Relaxed crystal structures

Ba4H4ICl3 (P4mm), relaxed in r2SCAN+rVV10:
{"group": "P4mm", "cell": {"a": 4.432, "c": 15.049}, "sites": [["Ba", "1a", 0, 0, 0], ["Ba", "1a", 0, 0, 0.4685], ["Ba", "1b", 0.5, 0.5, 0.1928], ["Ba", "1b", 0.5, 0.5, 0.6629], ["H", "2c", 0.5, 0, 0.0994], ["H", "2c", 0.5, 0, 0.5692], ["I", "1a", 0, 0, 0.7639], ["Cl", "1a", 0, 0, 0.2609], ["Cl", "1b", 0.5, 0.5, 0.4089], ["Cl", "1b", 0.5, 0.5, 0.9369]]}

Ba2(NO3)(OH)3 (P-62m), relaxed in r2SCAN+rVV10:
{"group": "P-62m", "cell": {"a": 6.89, "c": 3.783}, "sites": [["Ba", "2d", "1/3", "2/3", 0.5], ["N", "1b", 0, 0, 0.5], ["O", "3g", 0.1819, 0, 0.5], ["O", "3f", 0.5543, 0, 0], ["H", "3f", 0.6946, 0, 0]]}

BaHPO3 (R3m), relaxed in r2SCAN+rVV10:
{"group": "R3m", "cell": {"a": 5.593, "c": 9.524}, "sites": [["Ba", "3a", 0, 0, 0], ["P", "3a", 0, 0, 0.4911], ["H", "3a", 0, 0, 0.6362], ["O", "9b", 0.1511, -0.1511, 0.4436]]}

Ba(OH)F (Imm2), relaxed in r2SCAN+rVV10:
{"group": "Imm2", "cell": {"a": 4.284, "b": 5.102, "c": 5.822}, "sites": [["Ba", "2a", 0, 0, 0], ["O", "2b", 0, 0.5, 0.2312], ["H", "2b", 0, 0.5, 0.0647], ["F", "2b", 0, 0.5, 0.7719]]}

BaMgH2F2 (Cmc21), relaxed in r2SCAN+rVV10:
{"group": "Cmc2_1", "cell": {"a": 4.14, "b": 13.742, "c": 5.639}, "sites": [["Ba", "4a", 0, 0.8639, 0.465], ["Mg", "4a", 0, 0.4011, -0.0254], ["H", "4a", 0, 0.3027, 0.2048], ["H", "4a", 0, 0.3137, 0.7228], ["F", "4a", 0, 0.4897, 0.2507], ["F", "4a", 0, 0.9161, -0.0252]]}

BaMgHF3 (Cmc21), relaxed in r2SCAN+rVV10:
{"group": "Cmc2_1", "cell": {"a": 4.139, "b": 14.016, "c": 5.734}, "sites": [["Ba", "4a", 0, 0.8566, 0.465], ["Mg", "4a", 0, 0.4082, -0.0031], ["H", "4a", 0, 0.3041, 0.201], ["F", "4a", 0, 0.3236, 0.7308], ["F", "4a", 0, 0.4803, 0.2953], ["F", "4a", 0, 0.9195, -0.0024]]}

BaMgH2F2 (Cmc21), relaxed in r2SCAN+rVV10:
{"group": "Cmc2_1", "cell": {"a": 4.192, "b": 14.117, "c": 5.745}, "sites": [["Ba", "4a", 0, 0.8538, 0.465], ["Mg", "4a", 0, 0.4147, -0.0108], ["F", "4a", 0, 0.3068, 0.2018], ["F", "4a", 0, 0.3258, 0.7329], ["H", "4a", 0, 0.4807, 0.2866], ["H", "4a", 0, 0.9237, -0.0036]]}

Ba2(IO3)(OH)3 (P31m), relaxed in r2SCAN+rVV10:
{"group": "P31m", "cell": {"a": 7.004, "c": 3.837}, "sites": [["Ba", "2b", "1/3", "2/3", 0.5], ["I", "1a", 0, 0, 0.6685], ["O", "3c", 0.2248, 0, 0.4347], ["O", "3c", 0.5854, 0, -0.0269], ["H", "3c", 0.7018, 0, 0.1077]]}

Ba2(OH)3I (P-62m), relaxed in r2SCAN+rVV10:
{"group": "P-62m", "cell": {"a": 6.778, "c": 3.883}, "sites": [["Ba", "2c", "1/3", "2/3", 0], ["O", "3g", 0.4601, 0, 0.5], ["H", "3g", 0.3166, 0, 0.5], ["I", "1a", 0, 0, 0]]}

BaScO2(OH) (Pmc21), relaxed in r2SCAN:
{"group": "Pmc2_1", "cell": {"a": 4.291, "b": 5.816, "c": 6.086}, "sites": [["Ba", "2b", 0.5, 0.2537, 0.52], ["Sc", "2a", 0, 0.2843, -0.015], ["O", "2b", 0.5, 0.2608, -0.0215], ["O", "2a", 0, 0.4363, 0.2901], ["O", "2a", 0, -0.0307, 0.2162], ["H", "2a", 0, 0.1115, 0.3005]]}

Ba(OH)I (P213), relaxed in r2SCAN:
{"group": "P2_13", "cell": {"a": 7.32}, "sites": [["Ba", "4a", 0.0874, 0.0874, 0.0874], ["I", "4a", 0.3702, 0.3702, 0.3702], ["O", "4a", 0.6658, 0.6658, 0.6658], ["H", "4a", 0.7422, 0.7422, 0.7422]]}

Ba(OH)I (R3m), relaxed in r2SCAN:
{"group": "R3m", "cell": {"a": 4.532, "c": 17.952}, "sites": [["Ba", "3a", 0, 0, 0], ["I", "3a", 0, 0, 0.1981], ["O", "3a", 0, 0, 0.7008], ["H", "3a", 0, 0, 0.7548]]}

Ba(OH)Br (P63mc), relaxed in r2SCAN:
{"group": "P6_3mc", "cell": {"a": 4.478, "c": 10.966}, "sites": [["Ba", "2b", "1/3", "2/3", 0], ["Br", "2b", "1/3", "2/3", 0.3047], ["O", "2a", 0, 0, 0.0598], ["H", "2a", 0, 0, 0.1479]]}

Ba(OH)Cl (P63mc), relaxed in r2SCAN:
{"group": "P6_3mc", "cell": {"a": 4.451, "c": 10.282}, "sites": [["Ba", "2b", "1/3", "2/3", 0], ["Cl", "2b", "1/3", "2/3", 0.3111], ["O", "2a", 0, 0, 0.0658], ["H", "2a", 0, 0, 0.1598]]}

Ba(OH)Cl (P63mc), relaxed in r2SCAN+rVV10:
{"group": "P6_3mc", "cell": {"a": 4.421, "c": 10.199}, "sites": [["Ba", "2b", "1/3", "2/3", 0], ["Cl", "2b", "1/3", "2/3", 0.3107], ["O", "2a", 0, 0, 0.0678], ["H", "2a", 0, 0, 0.1626]]}
